Relaxed structures from a DFT study of a Si vacancy near the interface of SiO2 on the polar faces of 4H-SiC

They can include metastable forms and reference structures, such as a clean host or a free molecule. Learned potentials proposed many of the starting structures, and made any amorphous part.

A periodic cell (C91H8O63Si119, charge -2), relaxed in r2SCAN:
281
Lattice="11.0972 0 0 -0.4268 11.089 0 -0.8096 0.6209 25.9901" pbc="T T T"
C 4.124 4.67 0.529
C 3.183 7.64 0.643
C 7.958 1.069 0.744
C 4.935 1.651 0.679
C 1.09 5.224 0.675
C 0.126 8.269 0.739
C 10.821 0.087 0.804
C 1.904 2.355 0.783
C 7.071 3.919 0.826
C 6.284 6.969 0.847
C 8.168 8.921 0.845
C 5.276 9.857 0.79
C 2.295 10.549 0.765
C 10.035 3.047 0.854
Si 10.748 6.446 0.998
O 9.186 5.832 1.112
Si 2.785 5.866 1.182
Si 3.639 2.919 1.25
Si 5.813 5.196 1.339
Si 1.853 8.786 1.326
Si 7.003 10.321 1.308
Si 1.444 0.644 1.398
Si 6.606 2.199 1.372
Si 0.639 3.57 1.395
Si 4.919 8.126 1.381
Si 9.926 9.44 1.399
Si 4.009 11.053 1.378
Si 9.624 1.361 1.516
Si 8.763 4.303 1.462
C 7.316 7.855 1.672
C 2.755 5.847 3.132
C -0.239 6.551 3.135
C 7.83 7.355 3.106
C 3.616 2.909 3.18
C 5.722 5.127 3.222
C 4.824 8.088 3.249
C 1.872 8.804 3.219
C 7.012 10.364 3.216
C 1.454 0.666 3.277
C 6.578 2.162 3.259
C 0.622 3.607 3.276
C 8.72 4.322 3.31
C 9.98 9.516 3.267
C 4.01 11.044 3.257
C 9.59 1.382 3.354
Si 6.577 8.584 3.698
Si 5.306 3.405 3.847
Si 2.334 4.138 3.816
Si 10.44 4.872 3.844
Si 7.448 5.634 3.8
Si 4.433 6.362 3.827
Si 1.438 7.056 3.775
Si 9.561 7.756 3.772
Si 6.149 0.443 3.871
Si 3.167 1.188 3.859
Si 0.196 1.901 3.92
Si 8.285 2.623 3.911
Si 3.569 9.307 3.862
Si 0.593 10.016 3.867
Si 8.706 10.748 3.9
C 2.332 4.134 5.739
C 7.432 5.622 5.72
C 4.438 6.355 5.737
C 1.466 7.076 5.716
C 9.557 7.8 5.714
C 6.565 8.584 5.713
C 6.145 0.429 5.769
C 3.166 1.184 5.769
C 0.185 1.903 5.803
C 8.279 2.631 5.793
C 5.301 3.393 5.756
C 10.434 4.857 5.752
C 3.579 9.315 5.765
C 0.602 10.033 5.772
C 8.706 10.758 5.787
Si 8.715 4.379 6.343
Si 5.722 5.131 6.341
Si -0.242 6.587 6.333
Si 7.839 7.354 6.322
Si 4.88 8.085 6.347
Si 1.463 0.671 6.394
Si 9.562 1.396 6.384
Si 6.568 2.145 6.381
Si 3.599 2.905 6.381
Si 0.624 3.64 6.364
Si 2.741 5.86 6.36
Si 1.883 8.796 6.368
Si 9.987 9.521 6.365
Si 6.991 10.272 6.377
Si 4.015 11.033 6.386
C 8.717 4.37 8.242
C 5.717 5.124 8.242
C -0.23 6.593 8.234
C 7.849 7.345 8.227
C 1.465 0.676 8.296
C 9.564 1.398 8.266
C 6.566 2.137 8.272
C 3.599 2.896 8.291
C 0.629 3.638 8.257
C 2.743 5.854 8.276
C 4.871 8.076 8.266
C 1.89 8.802 8.277
C 9.996 9.537 8.273
C 6.999 10.29 8.291
C 4.018 11.03 8.295
Si 10.024 3.117 8.841
Si 6.981 3.871 8.831
Si 9.147 6.127 8.811
Si 7.86 0.924 8.911
Si 4.868 1.661 8.936
Si 1.894 2.41 8.916
Si 4.021 4.622 8.905
Si 1.036 5.359 8.895
Si 6.153 6.846 8.874
Si 3.175 7.576 8.905
Si 0.182 8.306 8.889
Si 8.281 9.053 8.891
Si 5.296 9.792 8.915
Si 2.316 10.527 8.91
Si -0.679 11.268 8.899
C 10.039 3.104 10.714
C 6.974 3.859 10.692
C 9.15 6.129 10.674
C 7.866 0.931 10.833
C 1.895 2.417 10.834
C 4.027 4.62 10.825
C 1.039 5.352 10.82
C 6.155 6.84 10.786
C 3.181 7.577 10.825
C 0.182 8.303 10.794
C 8.285 9.054 10.8
C 5.298 9.793 10.832
C 2.316 10.531 10.81
C -0.679 11.28 10.803
C 4.868 1.659 10.876
Si 8.721 4.365 11.102
Si 1.46 0.682 11.41
Si 9.576 1.433 11.45
Si 6.595 2.173 11.449
Si 5.76 5.103 11.386
Si -0.27 6.57 11.393
Si 7.871 7.308 11.385
Si 1.885 8.806 11.419
Si 10.002 9.549 11.397
Si 7.01 10.287 11.441
Si 3.589 2.911 11.496
Si 0.592 3.631 11.453
Si 2.752 5.853 11.451
Si 4.89 8.068 11.46
Si 4.011 11.006 11.48
C 8.73 4.347 12.831
C 1.467 0.684 13.275
C 5.805 5.088 13.276
C -0.294 6.541 13.305
C 7.892 7.278 13.291
C 1.87 8.803 13.304
C 10.008 9.565 13.276
C 7.013 10.285 13.338
C 9.575 1.458 13.443
C 6.611 2.184 13.39
C 0.556 3.633 13.419
C 2.773 5.866 13.367
C 4.91 8.061 13.414
C 4.013 10.988 13.414
C 3.573 2.929 13.469
Si 7.626 5.446 13.804
Si 8.347 2.887 13.887
Si 10.186 4.801 13.858
Si 4.545 6.305 13.928
Si 1.411 7.079 13.902
Si 9.587 7.821 13.853
Si 0.61 10.052 13.894
Si 8.721 10.782 13.942
Si 6.165 0.435 13.972
Si 3.155 1.156 13.967
Si 0.216 1.881 14.002
Si 5.339 3.42 13.966
Si 2.239 4.202 14.047
Si 6.654 8.532 13.97
Si 3.55 9.222 14.04
C 8.709 4.414 15.158
H 1.252 7.151 15.351
O 9.531 7.947 15.489
O 0.667 10.218 15.545
O 6.08 0.445 15.594
O 2.952 1.038 15.602
O 5.506 3.629 15.604
O 4.786 6.17 15.562
O 6.981 8.565 15.609
O 8.727 10.518 15.579
O 0.421 1.665 15.669
O 1.992 4.486 15.67
O 3.329 8.948 15.665
Si 8.479 9.005 16.145
Si 1.528 0.552 16.231
H 8.689 4.453 16.244
Si 5.186 4.921 16.527
H 10.377 1.735 17.112
Si 2.398 5.135 17.108
O 2.442 6.753 17.11
Si 3.088 8.247 17.124
Si 6.229 0.739 17.16
O 7.445 1.777 17.372
O 3.881 4.577 17.419
O 4.879 1.432 17.745
O 6.28 5.286 17.656
O 8.754 8.942 17.712
O 4.553 8.169 17.794
O 1.233 11.506 17.83
O 6.09 10.391 17.869
O 10.01 1.507 17.978
O 2.108 9.112 18.081
O 1.501 4.576 18.331
Si 8.61 2.136 18.439
O 8.732 3.761 18.553
O 8.955 6.472 18.735
Si 5.585 9.059 18.651
Si 8.405 7.985 18.967
Si 1.489 10.335 18.953
Si 4.553 2.203 19.14
O 6.789 8.066 19.073
O 2.988 2.58 19.251
Si 5.887 5.031 19.253
O 5.487 3.475 19.389
Si 8.712 5.064 19.523
O 0.067 10.032 19.641
Si 1.89 3.691 19.654
H 4.838 5.927 19.725
O 8.182 1.435 19.833
O 4.847 9.556 19.982
O 7.224 5.215 20.146
O 0.528 2.997 20.192
O 2.515 10.68 20.179
O 4.979 1.165 20.292
O 9.074 8.595 20.288
O 9.807 4.855 20.679
Si 4.069 10.77 20.693
Si -0.964 9.684 20.846
O 2.49 4.617 20.86
Si 8.695 1.149 21.344
Si -0.484 3.601 21.332
O 9.287 10.97 21.354
O 1.162 6.686 21.714
O 9.559 2.464 21.762
O -0.129 9.012 22.05
Si 1.736 5.236 22.176
O 4.539 10.667 22.23
O 7.374 0.898 22.267
O 0.49 4.207 22.486
Si 0.323 7.624 22.751
Si 5.65 11.461 23.138
O 10.132 6.78 23.223
O 2.668 5.486 23.464
O 5.243 1.493 23.914
O 1.322 7.9 23.99
O 4.205 3.696 24.262
O 8.889 4.635 24.267
O 2.397 10.136 24.344
O 6.162 10.494 24.302
O -0.017 11.289 24.349
O 2.642 1.597 24.385
O 9.763 2.093 24.372
O 5.139 6.02 24.408
O 6.865 8.115 24.406
O 4.078 8.248 24.384
O 8.676 10.41 24.459
Si 3.75 5.177 24.649
Si 9.83 6.048 24.683
Si 4.101 2.2 24.798
Si 2.541 8.586 24.808
Si 1.494 11.334 24.92
Si 9.617 11.678 24.947
Si 5.442 7.519 24.97
Si 7.338 9.595 24.972
Si 8.82 3.23 25.101
O 0.232 5.435 25.232
O 7.451 2.222 25.339
H -0.676 9.043 25.643
H 1.001 3.01 25.681
H 6.306 4.531 25.723
H 4.425 10.499 25.691

A periodic cell (C91H8O63Si119, charge -2), relaxed in r2SCAN:
281
Lattice="11.0972 0 0 -0.4268 11.089 0 -0.8096 0.6209 25.9901" pbc="T T T"
C 4.084 4.64 0.515
C 4.951 1.65 0.673
C 1.097 5.308 0.711
C 3.266 7.646 0.661
C 8.337 9.198 0.683
C 10.883 0.197 0.774
C 7.967 1.115 0.771
C 1.898 2.413 0.778
C 9.989 3.196 0.842
C 6.975 3.901 0.8
C 0.236 8.371 0.753
C 5.355 9.838 0.807
C 2.349 10.594 0.761
C 6.35 6.813 0.884
Si 3.635 2.913 1.237
Si 2.825 5.869 1.176
Si -0.179 6.616 1.159
Si 1.945 8.849 1.329
Si 9.956 9.549 1.339
Si 7.11 10.34 1.255
Si 1.473 0.696 1.377
Si 6.61 2.205 1.381
Si 0.6 3.62 1.386
Si 5.74 5.131 1.383
Si 5.011 8.084 1.373
Si 4.069 11.049 1.365
Si 9.638 1.467 1.502
Si 8.456 4.71 1.531
C 7.602 6.44 1.804
C 2.742 5.849 3.127
C -0.288 6.553 3.099
C 3.603 2.886 3.175
C 7.82 7.229 3.154
C 4.879 8.069 3.245
C 1.902 8.809 3.218
C 10 9.526 3.237
C 7.035 10.315 3.199
C 1.465 0.67 3.266
C 9.597 1.397 3.344
C 6.577 2.148 3.269
C 0.612 3.619 3.271
C 8.693 4.346 3.343
C 5.642 5.071 3.28
C 4.033 11.032 3.251
Si 2.331 4.127 3.812
Si 10.409 4.847 3.842
Si 7.369 5.574 3.845
Si 4.425 6.337 3.844
Si 1.447 7.065 3.762
Si 9.53 7.781 3.756
Si 6.616 8.543 3.777
Si 6.176 0.415 3.858
Si 3.175 1.17 3.85
Si 0.202 1.902 3.911
Si 8.287 2.629 3.895
Si 5.277 3.366 3.874
Si 3.607 9.301 3.854
Si 0.603 10.022 3.852
Si 8.725 10.747 3.872
C 2.335 4.12 5.737
C 10.43 4.853 5.748
C 1.459 7.063 5.697
C 9.562 7.787 5.701
C 6.597 8.548 5.713
C 6.162 0.403 5.764
C 3.174 1.163 5.766
C 0.193 1.895 5.797
C 8.285 2.617 5.788
C 5.295 3.36 5.777
C 7.412 5.574 5.78
C 4.435 6.341 5.751
C 3.598 9.295 5.759
C 0.611 10.022 5.762
C 8.721 10.749 5.772
Si -0.243 6.576 6.33
Si 7.854 7.303 6.333
Si 1.47 0.659 6.388
Si 9.57 1.385 6.375
Si 6.577 2.123 6.38
Si 3.598 2.882 6.387
Si 0.625 3.631 6.36
Si 8.709 4.357 6.357
Si 5.714 5.1 6.367
Si 2.739 5.844 6.358
Si 4.886 8.062 6.352
Si 1.891 8.786 6.355
Si 9.995 9.509 6.355
Si 7.014 10.26 6.371
Si 4.029 11.017 6.381
C -0.227 6.579 8.23
C 7.857 7.327 8.233
C 1.469 0.662 8.292
C 9.57 1.382 8.261
C 6.572 2.118 8.273
C 3.598 2.879 8.296
C 0.631 3.624 8.256
C 8.726 4.349 8.256
C 5.71 5.104 8.262
C 2.742 5.84 8.275
C 4.883 8.062 8.265
C 1.896 8.787 8.267
C 10.002 9.521 8.265
C 7.009 10.271 8.283
C 4.026 11.014 8.291
Si 10.029 3.1 8.845
Si 6.984 3.853 8.836
Si 9.153 6.108 8.816
Si 7.867 0.908 8.909
Si 4.872 1.646 8.936
Si 1.895 2.395 8.917
Si 4.018 4.605 8.913
Si 1.037 5.345 8.895
Si 6.159 6.826 8.879
Si 3.181 7.562 8.901
Si 0.187 8.293 8.884
Si 8.29 9.036 8.89
Si 5.304 9.779 8.913
Si 2.322 10.513 8.903
Si -0.674 11.253 8.894
C 10.044 3.088 10.717
C 6.978 3.844 10.696
C 9.155 6.115 10.677
C 7.871 0.915 10.831
C 1.897 2.403 10.835
C 4.026 4.606 10.831
C 1.042 5.339 10.82
C 6.16 6.826 10.789
C 3.186 7.564 10.821
C 0.187 8.29 10.789
C 8.29 9.04 10.8
C 5.304 9.78 10.83
C 2.32 10.517 10.804
C -0.675 11.264 10.799
C 4.871 1.646 10.875
Si 8.726 4.35 11.102
Si 1.464 0.668 11.406
Si 9.581 1.418 11.448
Si 6.599 2.159 11.449
Si 5.763 5.088 11.387
Si -0.266 6.557 11.394
Si 7.876 7.295 11.387
Si 1.89 8.793 11.415
Si 10.007 9.535 11.395
Si 7.016 10.273 11.441
Si 3.591 2.897 11.498
Si 0.596 3.617 11.454
Si 2.754 5.841 11.452
Si 4.896 8.056 11.459
Si 4.016 10.993 11.477
C 8.734 4.335 12.832
C 1.471 0.671 13.271
C 5.808 5.076 13.276
C -0.29 6.53 13.307
C 7.895 7.267 13.294
C 1.873 8.792 13.299
C 10.011 9.552 13.274
C 7.016 10.274 13.339
C 9.579 1.446 13.44
C 6.615 2.172 13.39
C 0.56 3.622 13.419
C 2.776 5.856 13.367
C 4.914 8.051 13.413
C 4.016 10.976 13.41
C 3.576 2.917 13.473
Si 7.63 5.434 13.804
Si 8.351 2.874 13.887
Si 10.19 4.789 13.858
Si 4.548 6.295 13.926
Si 1.415 7.069 13.903
Si 9.591 7.81 13.856
Si 0.612 10.04 13.89
Si 8.725 10.771 13.939
Si 6.167 0.425 13.971
Si 3.158 1.142 13.967
Si 0.22 1.87 13.996
Si 5.343 3.409 13.967
Si 2.241 4.192 14.049
Si 6.658 8.522 13.973
Si 3.553 9.213 14.035
C 8.713 4.402 15.158
H 1.257 7.145 15.351
O 9.534 7.94 15.492
O 0.665 10.206 15.542
O 6.072 0.438 15.592
O 2.953 1.02 15.602
O 5.512 3.623 15.603
O 4.787 6.162 15.561
O 6.986 8.56 15.612
O 8.733 10.513 15.577
O 0.427 1.656 15.661
O 1.991 4.481 15.672
O 3.33 8.943 15.659
Si 8.485 9.002 16.147
Si 1.526 0.54 16.228
H 8.693 4.441 16.245
Si 5.188 4.914 16.526
H 10.386 1.759 17.085
Si 2.4 5.133 17.107
O 2.454 6.751 17.107
Si 3.094 8.247 17.12
Si 6.22 0.761 17.154
O 7.445 1.797 17.343
O 3.882 4.567 17.416
O 4.875 1.478 17.725
O 6.278 5.287 17.655
O 8.761 8.951 17.715
O 4.561 8.181 17.787
O 1.218 11.499 17.829
O 10.014 1.535 17.949
O 6.073 10.421 17.882
O 2.109 9.109 18.075
O 1.501 4.59 18.335
Si 8.611 2.156 18.41
O 8.734 3.779 18.545
O 8.954 6.483 18.73
Si 5.582 9.077 18.653
Si 1.482 10.326 18.949
Si 8.406 7.995 18.97
Si 4.549 2.225 19.134
O 6.791 8.088 19.072
O 2.987 2.612 19.28
Si 5.886 5.046 19.254
O 5.484 3.493 19.405
Si 8.711 5.078 19.52
Si 1.88 3.718 19.67
H 4.836 5.946 19.719
O 0.073 10.001 19.652
O 8.18 1.449 19.795
O 4.832 9.553 19.985
O 7.224 5.234 20.145
O 0.523 3.014 20.203
O 2.504 10.692 20.167
O 4.983 1.163 20.256
O 9.077 8.584 20.3
O 9.799 4.871 20.687
Si 4.057 10.781 20.678
O 2.44 4.667 20.88
Si -0.972 9.686 20.855
Si 8.679 1.157 21.309
Si -0.502 3.606 21.336
O 9.28 10.986 21.307
O 9.536 2.471 21.742
O 1.045 6.68 21.803
O -0.16 9.036 22.093
O 7.345 0.926 22.201
Si 1.692 5.247 22.218
O 4.499 10.703 22.219
O 0.448 4.206 22.518
Si 0.283 7.674 22.84
Si 5.645 11.483 23.099
O 10.038 6.926 23.388
O 2.643 5.495 23.491
O 5.274 1.525 23.898
O 1.341 7.931 24.034
O 4.226 3.718 24.25
O 8.839 4.642 24.207
O 6.187 10.502 24.216
O 8.756 10.479 24.29
O 0.031 11.366 24.333
O 2.682 1.621 24.366
O 9.766 2.166 24.355
O 5.15 6.041 24.379
O 6.911 8.165 24.402
O 4.145 8.274 24.449
O 2.433 10.152 24.356
Si 9.744 5.944 24.648
Si 3.768 5.194 24.651
Si 4.136 2.223 24.791
Si 2.599 8.608 24.825
Si 10.07 0.646 24.903
Si 7.415 9.695 24.921
Si 1.533 11.367 24.913
Si 5.53 7.516 24.991
Si 8.799 3.254 25.129
O 7.46 2.227 25.349
O 0.134 5.573 25.265
H -0.583 9.04 25.647
H 0.998 3.041 25.674
H 6.203 4.481 25.702
H 4.519 10.447 25.704
O 9.07 6.785 25.88

A periodic cell (C91H8O63Si119, charge -4), relaxed in r2SCAN:
281
Lattice="11.0972 0 0 -0.4268 11.089 0 -0.8096 0.6209 25.9901" pbc="T T T"
C 4.089 4.617 0.51
C 9.495 5.78 0.514
C 4.945 1.641 0.642
C 6.053 6.856 0.633
C 3.162 7.651 0.632
C 8.29 9.147 0.663
C 10.873 0.082 0.772
C 7.948 1.062 0.776
C 1.905 2.37 0.77
C 10.048 2.979 0.839
C 7.044 3.91 0.773
C 1.058 5.291 0.751
C 0.172 8.284 0.8
C 5.306 9.828 0.791
C 2.32 10.563 0.762
Si 3.639 2.91 1.212
Si 2.803 5.859 1.153
Si 7.071 10.287 1.245
Si 6.612 2.205 1.342
Si 8.771 4.33 1.319
Si 5.801 5.222 1.259
Si 4.942 8.061 1.298
Si 1.88 8.811 1.321
Si 9.903 9.446 1.348
Si 4.047 11.039 1.343
Si 1.454 0.656 1.365
Si 0.625 3.578 1.373
Si -0.222 6.561 1.377
Si 9.647 1.314 1.499
C 2.775 5.847 3.134
C 6.598 2.16 3.243
C 3.632 2.9 3.163
C 8.753 4.357 3.237
C 5.747 5.121 3.194
C 4.89 8.077 3.216
C 1.907 8.807 3.229
C 7.038 10.314 3.203
C 4.041 11.04 3.24
C 1.477 0.667 3.264
C 9.609 1.372 3.35
C 0.636 3.608 3.273
C -0.222 6.569 3.268
C 10.004 9.518 3.264
C 7.892 7.321 3.461
Si 6.189 0.425 3.836
Si 3.193 1.181 3.832
Si 5.326 3.41 3.815
Si 2.355 4.133 3.798
Si 7.466 5.632 3.809
Si 4.478 6.351 3.798
Si 1.494 7.065 3.813
Si 6.633 8.543 3.789
Si 3.622 9.297 3.832
Si 0.215 1.894 3.902
Si 8.315 2.643 3.855
Si 10.446 4.852 3.859
Si 9.558 7.793 3.857
Si 0.609 10.019 3.852
Si 8.727 10.73 3.885
C 5.316 3.382 5.746
C 2.353 4.128 5.738
C 4.471 6.346 5.737
C 1.506 7.072 5.743
C 6.173 0.425 5.757
C 3.19 1.176 5.761
C 0.208 1.897 5.8
C 8.307 2.626 5.768
C 10.448 4.851 5.771
C 7.446 5.554 5.765
C 9.634 7.816 5.795
C 6.573 8.589 5.755
C 3.609 9.308 5.758
C 0.631 10.035 5.777
C 8.73 10.746 5.794
Si 5.747 5.108 6.345
Si 7.876 7.325 6.254
Si 1.488 0.668 6.381
Si 9.583 1.388 6.364
Si 6.593 2.142 6.351
Si 3.622 2.896 6.364
Si 0.644 3.633 6.358
Si 8.729 4.357 6.356
Si 2.779 5.85 6.356
Si -0.204 6.585 6.355
Si 4.896 8.077 6.352
Si 1.913 8.799 6.361
Si 10.023 9.524 6.386
Si 7.012 10.273 6.379
Si 4.044 11.026 6.364
C 7.869 7.334 8.217
C 1.485 0.672 8.298
C 9.584 1.395 8.264
C 6.589 2.132 8.264
C 3.62 2.888 8.291
C 0.652 3.628 8.264
C 8.743 4.356 8.265
C 5.729 5.113 8.257
C 2.764 5.843 8.286
C -0.202 6.578 8.259
C 4.887 8.066 8.277
C 1.912 8.798 8.283
C 10.019 9.542 8.297
C 7.02 10.287 8.3
C 4.039 11.023 8.291
Si 10.046 3.11 8.842
Si 7 3.864 8.827
Si 9.162 6.122 8.808
Si 7.881 0.92 8.903
Si 4.89 1.654 8.922
Si 1.916 2.402 8.911
Si 4.04 4.614 8.907
Si 1.058 5.347 8.899
Si 6.177 6.837 8.865
Si 3.194 7.567 8.905
Si 0.201 8.301 8.888
Si 8.299 9.041 8.881
Si 5.315 9.785 8.908
Si 2.337 10.523 8.903
Si -0.66 11.268 8.899
C 10.057 3.097 10.722
C 6.988 3.851 10.697
C 9.164 6.123 10.68
C 7.882 0.927 10.836
C 1.912 2.41 10.839
C 4.04 4.611 10.836
C 1.056 5.343 10.831
C 6.17 6.833 10.791
C 3.193 7.569 10.833
C 0.197 8.298 10.8
C 8.298 9.048 10.804
C 5.311 9.787 10.835
C 2.33 10.526 10.812
C -0.663 11.278 10.811
C 4.884 1.653 10.877
Si 8.736 4.359 11.097
Si 1.475 0.677 11.409
Si 9.591 1.428 11.448
Si 6.609 2.168 11.446
Si 5.774 5.097 11.384
Si -0.256 6.563 11.39
Si 7.884 7.303 11.381
Si 1.898 8.801 11.416
Si 10.014 9.544 11.392
Si 7.023 10.282 11.435
Si 3.604 2.903 11.496
Si 0.608 3.622 11.453
Si 2.766 5.845 11.453
Si 4.904 8.062 11.455
Si 4.024 11 11.475
C 8.74 4.341 12.831
C 1.478 0.678 13.28
C 5.815 5.083 13.281
C -0.285 6.536 13.308
C 7.9 7.273 13.294
C 1.878 8.799 13.304
C 10.016 9.56 13.276
C 7.02 10.283 13.34
C 9.585 1.454 13.448
C 6.62 2.179 13.396
C 0.566 3.627 13.424
C 2.783 5.86 13.375
C 4.918 8.057 13.418
C 4.019 10.983 13.414
C 3.583 2.921 13.481
Si 7.637 5.441 13.803
Si 8.357 2.882 13.887
Si 10.196 4.795 13.856
Si 4.554 6.301 13.929
Si 1.42 7.075 13.901
Si 9.595 7.817 13.853
Si 0.616 10.046 13.893
Si 8.729 10.779 13.937
Si 6.168 0.432 13.972
Si 3.162 1.147 13.975
Si 0.226 1.875 14.001
Si 5.348 3.415 13.969
Si 6.661 8.528 13.967
Si 3.555 9.219 14.037
Si 2.247 4.197 14.051
C 8.72 4.41 15.158
H 1.258 7.151 15.35
O 9.536 7.947 15.49
O 0.664 10.21 15.547
O 6.051 0.444 15.594
O 2.953 1.019 15.613
O 5.508 3.627 15.609
O 4.788 6.166 15.567
O 6.984 8.565 15.608
O 8.732 10.519 15.576
O 0.431 1.66 15.671
O 1.988 4.482 15.675
O 3.318 8.95 15.663
Si 8.482 9.007 16.139
Si 1.526 0.539 16.242
H 8.699 4.451 16.244
Si 5.18 4.916 16.532
H 10.376 1.772 17.066
Si 2.39 5.132 17.113
O 2.44 6.75 17.106
Si 3.07 8.251 17.121
Si 6.202 0.764 17.156
O 7.427 1.801 17.327
O 3.873 4.571 17.419
O 4.86 1.472 17.747
O 6.266 5.284 17.665
O 8.746 8.953 17.706
O 4.536 8.183 17.784
O 1.212 11.488 17.844
O 9.995 1.541 17.925
O 6.06 10.418 17.872
O 2.082 9.102 18.08
O 1.488 4.59 18.336
Si 8.594 2.158 18.397
O 8.712 3.782 18.526
Si 5.561 9.077 18.647
O 8.932 6.482 18.708
Si 8.377 7.991 18.952
O 6.762 8.07 19.034
Si 1.462 10.313 18.975
Si 4.53 2.218 19.159
O 2.975 2.632 19.294
Si 5.876 5.035 19.265
O 5.482 3.479 19.408
Si 8.701 5.078 19.51
Si 1.857 3.732 19.69
H 4.821 5.929 19.728
O 0.052 9.985 19.671
O 8.157 1.439 19.768
O 4.82 9.556 19.976
O 7.218 5.23 20.142
O 0.499 3.008 20.19
O 2.494 10.667 20.186
O 4.945 1.155 20.282
O 9.017 8.599 20.276
O 9.801 4.872 20.654
Si 4.049 10.762 20.715
O 2.391 4.694 20.892
Si 10.077 9.672 20.866
Si 8.648 1.159 21.296
Si -0.526 3.602 21.331
O 9.254 10.998 21.281
O 9.492 2.482 21.706
O 0.943 6.671 21.809
O -0.277 8.983 22.099
O 7.309 0.934 22.162
Si 1.617 5.263 22.241
O 4.532 10.663 22.236
O 0.42 4.166 22.514
Si 0.11 7.602 22.874
Si 5.623 11.537 23.117
O 9.91 6.8 23.364
O 2.531 5.522 23.521
O 5.179 1.622 23.755
O 1.135 7.958 24.055
O 6.521 8.396 24.141
O 4.079 3.719 24.207
O 8.797 4.521 24.236
O 3.885 8.158 24.2
O 9.712 2.023 24.313
O 5.085 6.009 24.252
O 2.372 10.135 24.328
O 8.708 10.361 24.262
O -0.013 11.278 24.326
O 2.619 1.591 24.367
O 6.196 10.765 24.356
Si 3.709 5.211 24.634
Si 4.068 2.23 24.754
Si 9.434 5.997 24.773
Si 5.31 7.541 24.846
Si 2.448 8.573 24.782
Si 7.303 9.664 24.898
Si 1.483 11.33 24.916
Si 9.591 11.604 24.897
Si 8.797 3.138 25.102
O 8.189 7.008 25.246
O -0.042 5.774 25.31
O 7.425 2.177 25.358
H 0.999 3.012 25.666
H 6.257 4.526 25.668
H -0.671 8.874 25.694
H 4.477 10.452 25.688
